Relaxed structures from a DFT study of these cases:
- tricarbonyl(trimethylenemethane)ruthenium adsorbed on a full inhibitor layer of butylphosphonic acid (bound by BuPO3H2 + OH* → PC4H10O3* + H2O; 1.4 per nm²) on amorphous WO3 with 4.1 OH per nm² (a model of tungsten's native oxide)
- the reaction O-H* + Ru(tmm)(CO)3 → O-Ru(CO)3(tmm·H)* (Ru(tmm)(CO)3 = tricarbonyl(trimethylenemethane)ruthenium) at a full inhibitor layer of butylphosphonic acid (bound by BuPO3H2 + OH* → PC4H10O3* + H2O; 1.4 per nm²) on amorphous WO3 with 4.1 OH per nm² (a model of tungsten's native oxide)
- the reaction Ru(tmm)(CO)3 → Ru(tmm)(CO)2* + CO (Ru(tmm)(CO)3 = tricarbonyl(trimethylenemethane)ruthenium) at a full inhibitor layer of butylphosphonic acid (bound by BuPO3H2 + OH* → PC4H10O3* + H2O; 1.4 per nm²) on amorphous WO3 with 4.1 OH per nm² (a model of tungsten's native oxide)
- the reaction [C4H10O3P]* + Ru(tmm)(CO)3 → [C4H10O3P]Ru(tmm)(CO)2* + CO (Ru(tmm)(CO)3 = tricarbonyl(trimethylenemethane)ruthenium) at a full inhibitor layer of butylphosphonic acid (bound by BuPO3H2 + OH* → PC4H10O3* + H2O; 1.4 per nm²) on amorphous WO3 with 4.1 OH per nm² (a model of tungsten's native oxide)
- tricarbonyl(trimethylenemethane)ruthenium adsorbed on a full inhibitor layer of butylphosphonic acid (bound by BuPO3H2 + OH* → PC4H10O3* + H2O; 1.4 per nm²), less one molecule per cell, on amorphous WO3 with 4.1 OH per nm² (a model of tungsten's native oxide)
- the reaction O-H* + Ru(tmm)(CO)3 → O-Ru(CO)3(tmm·H)* (Ru(tmm)(CO)3 = tricarbonyl(trimethylenemethane)ruthenium) at a full inhibitor layer of butylphosphonic acid (bound by BuPO3H2 + OH* → PC4H10O3* + H2O; 1.4 per nm²), less one molecule per cell, on amorphous WO3 with 4.1 OH per nm² (a model of tungsten's native oxide)
- the reaction Ru(tmm)(CO)3 → Ru(tmm)(CO)2* + CO (Ru(tmm)(CO)3 = tricarbonyl(trimethylenemethane)ruthenium) at a full inhibitor layer of butylphosphonic acid (bound by BuPO3H2 + OH* → PC4H10O3* + H2O; 1.4 per nm²), less one molecule per cell, on amorphous WO3 with 4.1 OH per nm² (a model of tungsten's native oxide)
- the reaction [C4H10O3P]* + Ru(tmm)(CO)3 → [C4H10O3P]Ru(tmm)(CO)2* + CO (Ru(tmm)(CO)3 = tricarbonyl(trimethylenemethane)ruthenium) at a full inhibitor layer of butylphosphonic acid (bound by BuPO3H2 + OH* → PC4H10O3* + H2O; 1.4 per nm²), less one molecule per cell, on amorphous WO3 with 4.1 OH per nm² (a model of tungsten's native oxide)

They can include metastable forms and reference structures, such as a clean host or a free molecule. Learned potentials proposed many of the starting structures, and made any amorphous part.

A slab (C15H30O82P2RuW24), relaxed in r2SCAN+rVV10 with the first 41 atoms held:
154
Lattice="13 0 0 -6.5 11.2583 0 0 0 30" pbc="T T F"
O 9.265 6.312 6
O 4.03 7.802 6.834
O 5.083 1.396 6.901
O 6.802 7.093 6.995
W 8.525 6.497 7.505
O 9.619 2.319 7.848
W 5.19 7.299 7.954
O -4.59 11.031 8.09
O 8.461 4.839 8.161
O -3.351 7.589 8.39
W 5.209 1.922 8.495
O -0.436 8.037 8.541
O 4.078 3.421 8.591
O 6.772 2.964 8.651
O 0 2.267 8.779
O 4.562 5.848 8.786
O 1.914 5.646 9.039
W 8.707 3.062 9.056
O 5.324 8.605 9.173
O 6.236 0.538 9.312
O -2.498 9.727 9.434
O 3.776 1.086 9.534
O 7.17 6.813 9.628
W -1.751 8.041 9.59
W 3.143 4.679 9.686
W -3.952 10.958 9.659
O -5.116 9.355 10.006
O -2.032 6.262 10.066
O 8.383 1.628 10.191
O 9.856 3.882 10.182
O 2.038 3.284 10.321
W 0.402 2.379 10.408
O 1.269 0.734 10.642
W 6.707 8.163 10.662
O -0.513 4.042 10.75
W 7.045 0.512 11.014
O 11.819 1.503 11.228
O 2.555 7.682 11.188
O 1.342 10.29 11.179
O 3.686 5.254 11.291
O -0.996 8.367 11.286
O 5.69 9.837 11.299
W -1.931 4.961 11.417
O 5.266 7.311 11.636
O 5.397 0.178 11.761
O -3.484 10.377 11.776
O 9.239 5.729 11.983
O 7.752 7.888 12.19
W 5.118 11.23 12.208
O -1.017 6.09 12.45
W 3.571 7.036 12.381
O 7.247 1.721 12.511
O 3.259 1.666 12.568
O 10.555 3.703 12.736
O 3.461 10.976 12.681
O 0.645 2.656 12.755
W 3.882 0.135 12.946
W -0.731 8.165 13.216
W 8.757 6.791 13.342
O -2.718 7.709 13.347
O 1.016 8.752 13.279
O 2.292 6.05 13.48
O 3.59 8.458 13.574
O -1.376 9.716 13.682
O 6.086 11.187 13.682
O 4.601 5.828 14.026
O 7.226 5.931 14.017
O 5.298 0.97 14.225
W 6.816 1.896 14.324
O 7.936 0.027 14.364
W 0.783 3.124 14.438
O 2.644 3.506 14.358
O 6.155 3.501 14.366
W 2.327 9.754 14.373
O 8.689 2.84 14.541
O 9.69 5.428 14.528
O -3.726 10.928 14.521
W 10.237 3.695 14.597
O -0.781 4.055 14.597
O 10.991 1.793 14.729
O -0.551 7.322 14.83
O -4.728 8.188 14.865
W 3.037 5.247 15.045
O 3.943 10.485 15.323
O 0.502 1.676 15.43
W 6.056 5.556 15.44
H -0.833 6.652 15.505
W -4.641 9.796 15.617
W 11.762 0.432 15.654
O 1.282 4.604 15.831
O 1.744 9.027 15.811
O 4.423 4.661 16.109
O 2.734 6.69 16.136
H 2.123 7.465 16.147
O 6.699 10.409 16.101
O 7.026 1.63 16.228
O 5.902 7.095 16.157
H 0.549 5.127 16.283
O 10.424 3.837 16.53
O 7.158 4.75 16.603
O -0.797 5.672 16.888
O -3.739 9.619 17.048
H 4.593 1.28 17.101
O 11.409 0.979 17.263
H 7.493 3.978 17.313
H 4.269 8.493 17.33
H 2.124 1.312 17.409
P -1.608 4.583 17.525
H 8.977 6.304 17.648
H 9.563 0.938 17.749
P 7.467 1.645 17.714
O 8.649 0.629 17.91
H -0.966 2.54 17.913
H 2.855 9.519 17.92
C 4.767 1.547 18.149
O 7.841 3.035 18.147
O -0.657 3.456 18.08
H -2.612 7.237 18.138
C 3.81 9.059 18.131
H 4.824 2.64 18.185
C 2.27 1.614 18.45
H -0.391 11.11 18.432
H 2.248 2.707 18.474
C -3.338 6.497 18.483
C 6.098 0.933 18.601
H 6.286 8.31 18.642
C -2.603 5.206 18.853
C 3.586 1.071 18.987
H 1.417 1.247 19.024
O 4.334 5.157 19.014
H -2.938 11.235 18.986
H 9.707 4.409 19.143
C 4.653 9.643 19.125
H 7.074 5.921 19.275
C 4.145 6.215 19.409
H -4.52 8.034 19.368
C 5.814 8.872 19.439
H 6.276 1.104 19.668
H -1.917 5.381 19.689
C 8.874 7.059 19.663
H 3.726 1.386 20.026
C 7.738 6.15 20.112
Ru 3.859 7.978 20.088
H 3.03 10.711 20.086
C 3.977 10.214 20.248
O 0.821 7.762 20.345
C 1.963 7.821 20.271
H 6.452 9.186 20.257
H 8.106 5.2 20.506
H -3.439 7.244 20.496
H 7.139 6.62 20.894
H 4.566 10.561 21.088
C 4.354 7.588 21.894
O 4.678 7.389 22.974

A slab (C15H30O82P2RuW24), relaxed in r2SCAN+rVV10 with the first 41 atoms held:
154
Lattice="13 0 0 -6.5 11.2583 0 0 0 30" pbc="T T F"
O 9.265 6.312 6
O 4.03 7.802 6.834
O 5.083 1.396 6.901
O 6.802 7.093 6.995
W 8.525 6.497 7.505
O 9.619 2.319 7.848
W 5.19 7.299 7.954
O -4.59 11.031 8.09
O 8.461 4.839 8.161
O -3.351 7.589 8.39
W 5.209 1.922 8.495
O -0.436 8.037 8.541
O 4.078 3.421 8.591
O 6.772 2.964 8.651
O 0 2.267 8.779
O 4.562 5.848 8.786
O 1.914 5.646 9.039
W 8.707 3.062 9.056
O 5.324 8.605 9.173
O 6.236 0.538 9.312
O -2.498 9.727 9.434
O 3.776 1.086 9.534
O 7.17 6.813 9.628
W -1.751 8.041 9.59
W 3.143 4.679 9.686
W -3.952 10.958 9.659
O -5.116 9.355 10.006
O -2.032 6.262 10.066
O 8.383 1.628 10.191
O 9.856 3.882 10.182
O 2.038 3.284 10.321
W 0.402 2.379 10.408
O 1.269 0.734 10.642
W 6.707 8.163 10.662
O -0.513 4.042 10.75
W 7.045 0.512 11.014
O 11.819 1.503 11.228
O 2.555 7.682 11.188
O 1.342 10.29 11.179
O 3.686 5.254 11.291
O -0.996 8.367 11.286
O 5.697 9.836 11.306
W -1.931 4.963 11.417
O 5.265 7.309 11.637
O 5.395 0.173 11.755
O -3.488 10.38 11.768
O 9.241 5.732 11.985
O 7.751 7.885 12.191
W 5.125 11.232 12.212
O -1.017 6.09 12.45
W 3.569 7.033 12.379
O 7.235 1.72 12.511
O 3.266 1.678 12.554
O 10.551 3.702 12.734
O 3.468 10.973 12.683
O 0.638 2.659 12.768
W 3.879 0.143 12.935
W -0.731 8.165 13.218
W 8.755 6.79 13.347
O 1.015 8.748 13.294
O -2.716 7.701 13.359
O 2.291 6.04 13.47
O 3.588 8.451 13.577
O -1.384 9.714 13.675
O 6.09 11.198 13.688
O 4.597 5.812 14.033
O 7.225 5.92 14.017
O 5.291 0.956 14.223
W 6.809 1.884 14.328
O 7.939 0.024 14.35
W 0.767 3.134 14.448
O 2.628 3.509 14.381
O 6.136 3.485 14.379
W 2.338 9.758 14.378
O 8.675 2.836 14.527
O 9.682 5.423 14.53
O -3.747 10.945 14.495
W 10.225 3.687 14.592
O -0.794 4.067 14.604
O 10.987 1.799 14.735
O -0.544 7.319 14.836
O 8.267 8.195 14.864
W 3.024 5.256 15.05
O 3.95 10.493 15.317
O 0.488 1.692 15.45
W 6.05 5.541 15.436
H -0.878 6.678 15.507
W -4.645 9.813 15.601
W 11.76 0.441 15.671
O 1.262 4.621 15.847
O 1.766 9.049 15.83
O 4.401 4.682 16.138
O 2.724 6.721 16.098
H 2.125 7.507 16.128
O 6.703 10.428 16.108
O 7.028 1.593 16.225
O 5.922 7.076 16.158
H 0.518 5.134 16.287
O 10.39 3.823 16.525
O 7.143 4.712 16.6
O -0.847 5.66 16.936
O -3.718 9.665 17.017
H 4.577 1.397 17.122
O 11.385 0.983 17.275
H 7.48 3.949 17.284
H 8.869 6.378 17.322
H 2.103 1.444 17.442
P -1.74 4.63 17.559
P 7.465 1.593 17.717
H 9.538 0.848 17.758
O -0.495 8.59 17.838
O 8.621 0.546 17.915
H -2.787 7.341 17.923
H -1.118 2.603 18.048
O 4.142 9.2 18.018
O 7.859 2.978 18.143
C 4.764 1.601 18.182
C -3.55 6.617 18.219
H 4.861 2.689 18.274
O -0.882 3.523 18.29
H -0.472 11.102 18.384
C 2.266 1.713 18.489
H 2.273 2.805 18.547
C 0.413 8.339 18.488
C 6.073 0.916 18.595
H 1.431 5.357 18.563
H 3.245 5.67 18.631
C 3.27 8.749 18.603
C -2.859 5.35 18.739
H 6.642 6.379 18.671
H -4.75 8.242 18.919
H 3.524 0.027 18.951
C 3.572 1.119 19
H 9.428 4.57 19.017
H 1.408 1.354 19.061
C 2.267 5.82 19.073
C 8.533 7.245 19.268
H -2.258 5.583 19.626
C 7.273 6.44 19.561
H 6.272 1.037 19.664
Ru 1.879 7.957 19.657
H 7.497 5.42 19.882
H 3.719 1.384 20.052
H -3.895 7.396 20.191
H 6.691 6.915 20.354
H 0.004 5.954 20.46
C 2.166 6.063 20.477
H 4.235 6.684 20.647
C 1.588 9.491 20.75
C 0.858 6.423 20.934
C 3.236 6.825 21.04
O 1.412 10.407 21.416
H 0.728 6.723 21.966
H 3.167 7.14 22.074

A slab (C15H30O82P2RuW24), relaxed in r2SCAN+rVV10 with the first 41 atoms held:
154
Lattice="13 0 0 -6.5 11.2583 0 0 0 30" pbc="T T F"
O 9.265 6.312 6
O 4.03 7.802 6.834
O 5.083 1.396 6.901
O 6.802 7.093 6.995
W 8.525 6.497 7.505
O 9.619 2.319 7.848
W 5.19 7.299 7.954
O -4.59 11.031 8.09
O 8.461 4.839 8.161
O -3.351 7.589 8.39
W 5.209 1.922 8.495
O -0.436 8.037 8.541
O 4.078 3.421 8.591
O 6.772 2.964 8.651
O 0 2.267 8.779
O 4.562 5.848 8.786
O 1.914 5.646 9.039
W 8.707 3.062 9.056
O 5.324 8.605 9.173
O 6.236 0.538 9.312
O -2.498 9.727 9.434
O 3.776 1.086 9.534
O 7.17 6.813 9.628
W -1.751 8.041 9.59
W 3.143 4.679 9.686
W -3.952 10.958 9.659
O -5.116 9.355 10.006
O -2.032 6.262 10.066
O 8.383 1.628 10.191
O 9.856 3.882 10.182
O 2.038 3.284 10.321
W 0.402 2.379 10.408
O 1.269 0.734 10.642
W 6.707 8.163 10.662
O -0.513 4.042 10.75
W 7.045 0.512 11.014
O 11.819 1.503 11.228
O 2.555 7.682 11.188
O 1.342 10.29 11.179
O 3.686 5.254 11.291
O -0.996 8.367 11.286
O 5.697 9.837 11.305
W -1.931 4.963 11.417
O 5.266 7.31 11.637
O 5.396 0.174 11.756
O -3.486 10.381 11.768
O 9.243 5.731 11.985
O 7.752 7.886 12.19
W 5.126 11.232 12.213
O -1.015 6.09 12.45
W 3.569 7.033 12.378
O 7.235 1.723 12.512
O 3.264 1.677 12.557
O 10.553 3.703 12.737
O 3.469 10.969 12.686
O 0.635 2.658 12.77
W 3.879 0.143 12.935
W -0.73 8.166 13.219
W 8.755 6.79 13.347
O 1.016 8.751 13.294
O -2.715 7.701 13.356
O 2.283 6.043 13.467
O 3.589 8.449 13.577
O -1.383 9.715 13.676
O 6.093 11.196 13.686
O 4.589 5.8 14.014
O 7.223 5.915 14.007
O 5.291 0.96 14.224
O 7.941 0.027 14.349
W 6.81 1.885 14.33
O 2.625 3.509 14.383
O 6.143 3.488 14.392
W 2.341 9.761 14.374
O 8.68 2.834 14.534
W 0.766 3.133 14.45
O 9.681 5.423 14.532
O -3.747 10.938 14.492
W 10.228 3.689 14.595
O -0.793 4.069 14.608
O 10.993 1.797 14.738
O -0.546 7.322 14.836
O 8.271 8.185 14.867
W 3.017 5.261 15.045
O 3.956 10.491 15.313
W 6.038 5.556 15.423
O 0.493 1.69 15.451
H -0.882 6.691 15.519
W -4.636 9.804 15.604
W 11.767 0.436 15.669
O 1.259 4.628 15.845
O 1.77 9.056 15.828
O 4.397 4.692 16.132
O 2.723 6.728 16.089
O 5.884 7.11 16.097
H 2.131 7.521 16.121
O 6.714 10.426 16.11
O 7.03 1.59 16.227
H 0.523 5.152 16.28
O 10.399 3.827 16.53
O 7.126 4.765 16.62
O -0.861 5.689 16.937
O -3.693 9.659 17.01
H 4.583 1.431 17.14
O 11.393 0.975 17.275
H 7.463 3.986 17.283
H 2.11 1.451 17.459
H 8.912 6.224 17.459
P -1.689 4.601 17.551
P 7.466 1.612 17.718
H 9.546 0.877 17.757
O 8.631 0.577 17.928
O -0.497 8.588 17.865
H -1.028 2.571 17.978
O 4.158 9.221 17.977
O 7.846 3.004 18.133
C 4.767 1.607 18.206
O -0.745 3.492 18.163
H 6.939 7.766 18.181
H 4.852 2.693 18.329
H -2.979 7.282 18.316
C -3.619 6.403 18.431
H -0.459 11.114 18.382
C 2.268 1.682 18.517
C 0.424 8.351 18.502
C 6.082 0.926 18.603
H 2.258 2.771 18.616
H 1.454 5.375 18.59
H 3.266 5.696 18.618
C 3.29 8.775 18.571
C -2.768 5.192 18.833
H -2.955 11.255 18.923
C 3.58 1.087 19.008
H 1.414 1.289 19.073
H 9.595 4.345 19.109
C 2.298 5.846 19.079
C 7.437 7.88 19.148
H -4.958 8.788 19.11
H 7.661 5.77 19.54
C 8.293 6.663 19.47
Ru 1.915 7.99 19.65
H 6.289 1.038 19.671
H -2.139 5.426 19.698
H 6.66 8.027 19.901
H 3.726 1.319 20.068
H 0.063 5.993 20.513
C 2.225 6.105 20.482
H 8.762 6.787 20.453
H 4.296 6.736 20.604
C 1.639 9.536 20.729
C 0.927 6.467 20.963
C 3.304 6.878 21.015
O 1.47 10.458 21.389
H 0.818 6.776 21.995
H 3.255 7.201 22.047

A slab (C15H30O82P2RuW24), relaxed in r2SCAN+rVV10 with the first 41 atoms held:
154
Lattice="13 0 0 -6.5 11.2583 0 0 0 30" pbc="T T F"
O 9.265 6.312 6
O 4.03 7.802 6.834
O 5.083 1.396 6.901
O 6.802 7.093 6.995
W 8.525 6.497 7.505
O 9.619 2.319 7.848
W 5.19 7.299 7.954
O -4.59 11.031 8.09
O 8.461 4.839 8.161
O -3.351 7.589 8.39
W 5.209 1.922 8.495
O -0.436 8.037 8.541
O 4.078 3.421 8.591
O 6.772 2.964 8.651
O 0 2.267 8.779
O 4.562 5.848 8.786
O 1.914 5.646 9.039
W 8.707 3.062 9.056
O 5.324 8.605 9.173
O 6.236 0.538 9.312
O -2.498 9.727 9.434
O 3.776 1.086 9.534
O 7.17 6.813 9.628
W -1.751 8.041 9.59
W 3.143 4.679 9.686
W -3.952 10.958 9.659
O -5.116 9.355 10.006
O -2.032 6.262 10.066
O 8.383 1.628 10.191
O 9.856 3.882 10.182
O 2.038 3.284 10.321
W 0.402 2.379 10.408
O 1.269 0.734 10.642
W 6.707 8.163 10.662
O -0.513 4.042 10.75
W 7.045 0.512 11.014
O 11.819 1.503 11.228
O 2.555 7.682 11.188
O 1.342 10.29 11.179
O 3.686 5.254 11.291
O -0.996 8.367 11.286
O 5.68 9.834 11.306
W -1.932 4.963 11.414
O 5.271 7.303 11.639
O 5.385 0.193 11.742
O -3.489 10.388 11.764
O 9.241 5.738 11.976
O 7.76 7.899 12.191
W 5.126 11.236 12.215
W 3.571 7.046 12.39
O 3.248 1.696 12.546
O 7.272 1.669 12.527
O -1.016 6.081 12.455
O 0.669 2.706 12.741
O 10.512 3.692 12.714
O 3.469 11.013 12.7
W 3.876 0.165 12.921
W -0.723 8.187 13.211
W 8.757 6.793 13.34
O 1.013 8.765 13.311
O -2.708 7.695 13.367
O 3.622 8.499 13.536
O 2.302 6.115 13.551
O -1.389 9.729 13.664
O 6.122 11.202 13.675
O 7.216 5.942 14
O 4.593 5.907 14.094
O 5.28 0.971 14.203
W 6.813 1.875 14.333
O 6.192 3.495 14.29
O 7.936 0.018 14.441
W 0.79 3.151 14.43
W 2.368 9.759 14.395
O 2.645 3.492 14.49
O 9.665 5.402 14.523
O -3.737 10.949 14.484
O 8.683 2.776 14.56
W 10.218 3.669 14.571
O -0.843 4.007 14.598
O 10.995 1.771 14.704
O -0.549 7.336 14.84
O -4.714 8.183 14.878
W 3.036 5.295 15.121
O 4.002 10.485 15.326
O 0.523 1.71 15.439
W 6.072 5.509 15.433
H -0.99 6.681 15.417
W 11.805 0.449 15.638
W -4.607 9.807 15.595
O 1.152 4.738 15.67
O 1.884 8.987 15.824
O 4.515 4.545 16.047
H 0.396 5.219 16.124
O 6.75 10.428 16.098
O 5.929 7.013 16.23
O 6.879 1.651 16.264
O 10.335 3.778 16.529
O 2.787 6.417 16.459
O 7.206 4.673 16.576
O -0.91 5.62 16.944
O -3.668 9.675 17.01
O 11.478 1.023 17.249
H 7.461 3.944 17.271
H 8.925 6.498 17.327
H 9.678 1.071 17.53
O 8.799 0.65 17.596
H 3.42 3.512 17.563
P -1.808 4.589 17.557
P 7.506 1.544 17.682
H 1.635 3.613 17.73
H 4.512 1.028 17.817
O -0.081 8.406 17.935
O 4.657 9.218 17.883
H -1.151 2.56 18.006
H -2.681 7.338 17.986
C 3.901 8.379 17.996
C 0.947 7.939 18.058
H -0.022 10.767 18.119
C -3.501 6.665 18.245
O 7.742 2.907 18.253
O -0.978 3.479 18.321
C 2.589 3.627 18.252
Ru 2.605 7.037 18.5
C 6.434 0.477 18.625
H 6.702 6.613 18.567
C -2.916 5.336 18.736
C 4.981 0.907 18.799
H 4.82 5.084 18.769
H 2.232 0.357 18.889
H 2.593 2.76 18.919
H 9.313 4.595 18.968
H -4.587 8.357 18.965
C 2.726 4.813 19.149
H -2.223 10.162 19.082
H 4.937 1.882 19.298
C 3.979 5.446 19.349
C 8.603 7.33 19.288
H 0.608 4.942 19.35
C 7.274 6.616 19.498
H 6.92 0.349 19.599
H -2.327 5.496 19.647
C -2.284 11.119 19.608
C 1.547 5.366 19.682
C 2.754 0.212 19.838
H 7.407 5.578 19.813
H -3.849 7.402 20.236
C 2.594 7.815 20.17
H 4.239 5.854 20.319
H 6.675 7.121 20.26
H 2.65 1.124 20.432
H -4.262 10.671 20.373
H -1.783 10.982 20.574
H 1.532 5.794 20.677
O 2.604 8.323 21.197

A slab (C15H30O82P2RuW24), relaxed in r2SCAN+rVV10 with the first 41 atoms held:
154
Lattice="13 0 0 -6.5 11.2583 0 0 0 30" pbc="T T F"
O 9.265 6.312 6
O 4.03 7.802 6.834
O 5.083 1.396 6.901
O 6.802 7.093 6.995
W 8.525 6.497 7.505
O 9.619 2.319 7.848
W 5.19 7.299 7.954
O -4.59 11.031 8.09
O 8.461 4.839 8.161
O -3.351 7.589 8.39
W 5.209 1.922 8.495
O -0.436 8.037 8.541
O 4.078 3.421 8.591
O 6.772 2.964 8.651
O 0 2.267 8.779
O 4.562 5.848 8.786
O 1.914 5.646 9.039
W 8.707 3.062 9.056
O 5.324 8.605 9.173
O 6.236 0.538 9.312
O -2.498 9.727 9.434
O 3.776 1.086 9.534
O 7.17 6.813 9.628
W -1.751 8.041 9.59
W 3.143 4.679 9.686
W -3.952 10.958 9.659
O -5.116 9.355 10.006
O -2.032 6.262 10.066
O 8.383 1.628 10.191
O 9.856 3.882 10.182
O 2.038 3.284 10.321
W 0.402 2.379 10.408
O 1.269 0.734 10.642
W 6.707 8.163 10.662
O -0.513 4.042 10.75
W 7.045 0.512 11.014
O 11.819 1.503 11.228
O 2.555 7.682 11.188
O 1.342 10.29 11.179
O 3.686 5.254 11.291
O -0.996 8.367 11.286
O 5.675 9.835 11.305
W -1.932 4.962 11.419
O 5.268 7.302 11.628
O 5.398 0.187 11.764
O -3.481 10.386 11.778
O 9.241 5.738 11.972
O 7.755 7.903 12.182
W 5.108 11.233 12.209
W 3.581 7.038 12.379
O 7.264 1.699 12.526
O -1.013 6.089 12.451
O 3.267 1.675 12.579
O 10.549 3.706 12.734
O 3.446 10.993 12.698
O 0.659 2.677 12.763
W 3.884 0.139 12.952
W -0.739 8.162 13.214
W 8.751 6.792 13.336
O -2.711 7.707 13.348
O 1.018 8.764 13.262
O 3.636 8.488 13.528
O 2.268 6.128 13.556
O -1.373 9.717 13.677
O 6.085 11.202 13.671
O 4.572 5.834 14.006
O 7.217 5.94 13.971
O 5.307 0.96 14.237
W 6.822 1.89 14.329
O 6.152 3.488 14.347
W 2.343 9.749 14.322
O 7.926 0.008 14.417
W 0.781 3.139 14.45
O 2.657 3.516 14.376
O 8.684 2.834 14.542
O 9.678 5.43 14.517
O -3.728 10.932 14.521
W 10.228 3.699 14.598
O -0.792 4.054 14.598
O 10.985 1.801 14.73
O -0.542 7.327 14.831
O -4.725 8.193 14.858
W 3.043 5.252 15.049
O 3.958 10.488 15.313
O 0.489 1.691 15.437
W 6.086 5.552 15.444
H -0.811 6.651 15.509
W -4.652 9.801 15.611
W 11.753 0.443 15.661
O 1.271 4.625 15.821
O 1.862 8.931 15.75
O 4.442 4.659 16.094
O 5.934 7.1 16.14
H 2.286 7.461 16.12
O 6.693 10.423 16.094
O 7.032 1.654 16.262
H 0.531 5.137 16.286
O 2.786 6.627 16.342
O 10.396 3.856 16.522
O 7.209 4.755 16.537
O -0.748 10.001 16.562
O -0.805 5.667 16.867
O -3.757 9.638 17.047
H 4.629 0.936 17.148
C -0.822 9.103 17.241
O 11.362 0.969 17.27
H 2.113 1.247 17.402
H 7.654 3.857 17.441
H 9.007 6.37 17.431
P -1.649 4.617 17.527
H 4.343 8.972 17.527
P 7.484 1.676 17.729
H 4.801 2.575 17.745
H 9.562 0.912 17.768
H -1.064 2.562 17.928
O 8.639 0.66 17.986
H -2.626 7.317 18.012
H 1.921 9.342 18.014
C 4.768 1.528 18.058
H 2.312 2.849 18.111
O 7.959 3.08 18.117
O -0.748 3.47 18.12
C 2.285 1.779 18.341
C -3.384 6.592 18.316
C 4.428 8.475 18.487
Ru 2.98 6.742 18.619
C 6.102 1.141 18.712
C -2.673 5.318 18.793
H 6.873 6.283 18.773
H 5.43 8.245 18.823
H 6.179 0.063 18.873
C 4.164 5.306 18.879
C 2.058 8.778 18.925
C 3.583 1.322 18.99
H 1.424 1.603 18.988
H 9.626 4.545 19.117
H -4.566 8.201 19.075
O 4.875 4.471 19.241
H 3.514 0.263 19.263
C 1.467 5.844 19.267
C 8.726 7.198 19.398
C 3.376 8.603 19.436
H -2.002 5.54 19.629
H 1.226 8.766 19.62
H 6.214 1.628 19.686
C 7.479 6.373 19.678
H 3.75 1.882 19.917
O 0.567 5.422 19.855
H 7.713 5.361 20.014
H -3.687 7.329 20.314
H 6.861 6.835 20.451
C 3.445 7.643 20.513
H 4.42 7.37 20.901
H 2.637 7.618 21.235

A slab (C14H30O81P2RuW24), relaxed in r2SCAN+rVV10 with the first 41 atoms held:
152
Lattice="13 0 0 -6.5 11.2583 0 0 0 30" pbc="T T F"
O 9.265 6.312 6
O 4.03 7.802 6.834
O 5.083 1.396 6.901
O 6.802 7.093 6.995
W 8.525 6.497 7.505
O 9.619 2.319 7.848
W 5.19 7.299 7.954
O -4.59 11.031 8.09
O 8.461 4.839 8.161
O -3.351 7.589 8.39
W 5.209 1.922 8.495
O -0.436 8.037 8.541
O 4.078 3.421 8.591
O 6.772 2.964 8.651
O 0 2.267 8.779
O 4.562 5.848 8.786
O 1.914 5.646 9.039
W 8.707 3.062 9.056
O 5.324 8.605 9.173
O 6.236 0.538 9.312
O -2.498 9.727 9.434
O 3.776 1.086 9.534
O 7.17 6.813 9.628
W -1.751 8.041 9.59
W 3.143 4.679 9.686
W -3.952 10.958 9.659
O -5.116 9.355 10.006
O -2.032 6.262 10.066
O 8.383 1.628 10.191
O 9.856 3.882 10.182
O 2.038 3.284 10.321
W 0.402 2.379 10.408
O 1.269 0.734 10.642
W 6.707 8.163 10.662
O -0.513 4.042 10.75
W 7.045 0.512 11.014
O 11.819 1.503 11.228
O 2.555 7.682 11.188
O 1.342 10.29 11.179
O 3.686 5.254 11.291
O -0.996 8.367 11.286
O 5.681 9.835 11.304
W -1.932 4.963 11.418
O 5.265 7.304 11.63
O 5.402 0.178 11.764
O -3.481 10.388 11.775
O 9.239 5.733 11.977
O 7.75 7.896 12.185
W 5.111 11.232 12.208
W 3.579 7.039 12.381
O 7.246 1.725 12.507
O -1.015 6.088 12.452
O 3.275 1.68 12.568
O 10.553 3.703 12.732
O 3.45 10.985 12.689
O 0.658 2.675 12.763
W 3.883 0.143 12.947
W -0.744 8.164 13.219
W 8.748 6.789 13.341
O -2.716 7.707 13.345
O 1.013 8.762 13.26
O 2.265 6.121 13.549
O 3.621 8.486 13.536
O -1.38 9.719 13.686
O 6.083 11.198 13.676
O 4.571 5.842 14.02
O 7.224 5.937 13.998
O 5.307 0.962 14.233
W 6.821 1.898 14.314
W 2.33 9.751 14.322
O 7.929 0.019 14.376
O 2.656 3.518 14.376
O 6.143 3.492 14.353
O 8.68 2.839 14.524
W 0.781 3.136 14.45
O 9.687 5.43 14.519
O -3.738 10.945 14.509
W 10.228 3.696 14.595
O -0.795 4.047 14.602
O 10.981 1.794 14.732
O -0.545 7.33 14.833
O -4.719 8.198 14.859
W 3.036 5.255 15.05
O 3.95 10.483 15.312
O 0.489 1.688 15.435
W 6.084 5.543 15.467
H -0.819 6.662 15.516
W -4.642 9.808 15.609
W 11.752 0.433 15.656
O 1.266 4.619 15.825
O 1.817 8.964 15.756
O 4.427 4.666 16.106
H 2.244 7.463 16.108
O 6.7 10.421 16.099
O 7.056 1.63 16.236
O 5.942 7.088 16.173
H 0.526 5.129 16.289
O 2.756 6.639 16.329
O 10.383 3.845 16.523
O 7.186 4.723 16.564
O -0.817 5.66 16.874
O -3.722 9.655 17.03
H 4.6 0.919 17.077
O 11.367 0.962 17.267
H 2.102 1.263 17.396
H 9.044 6.429 17.412
H 7.59 3.793 17.492
P -1.666 4.609 17.529
H 4.184 9.026 17.508
H 9.595 0.91 17.743
P 7.482 1.601 17.708
H 4.852 2.503 17.788
O 8.676 0.631 17.948
H -1.078 2.554 17.925
C 4.78 1.437 18.024
H -2.581 7.331 18.037
H 1.732 9.279 18.005
O -0.773 3.463 18.132
H 2.371 2.826 18.164
O 7.869 3.013 18.165
C -3.363 6.621 18.314
C 2.309 1.75 18.353
C 4.293 8.536 18.469
C 6.108 0.939 18.617
Ru 2.927 6.74 18.613
H -0.325 11.106 18.601
H 6.868 6.396 18.701
C -2.699 5.319 18.786
H 5.305 8.351 18.804
C 4.155 5.335 18.858
C 1.909 8.729 18.919
C 3.6 1.221 18.961
H 1.452 1.577 19.006
H 9.571 4.562 19.081
H -4.514 8.251 19.074
H 3.5 0.154 19.183
O 4.879 4.504 19.203
C 1.454 5.789 19.276
C 8.737 7.233 19.386
C 3.239 8.62 19.42
H -2.043 5.507 19.642
C 7.458 6.444 19.619
H 1.088 8.676 19.624
H 6.228 1.265 19.655
H 3.796 1.731 19.91
O 0.573 5.348 19.878
H 7.651 5.418 19.938
H -3.695 7.328 20.319
H 6.841 6.91 20.39
C 3.36 7.666 20.5
H 4.35 7.442 20.881
H 2.56 7.606 21.229
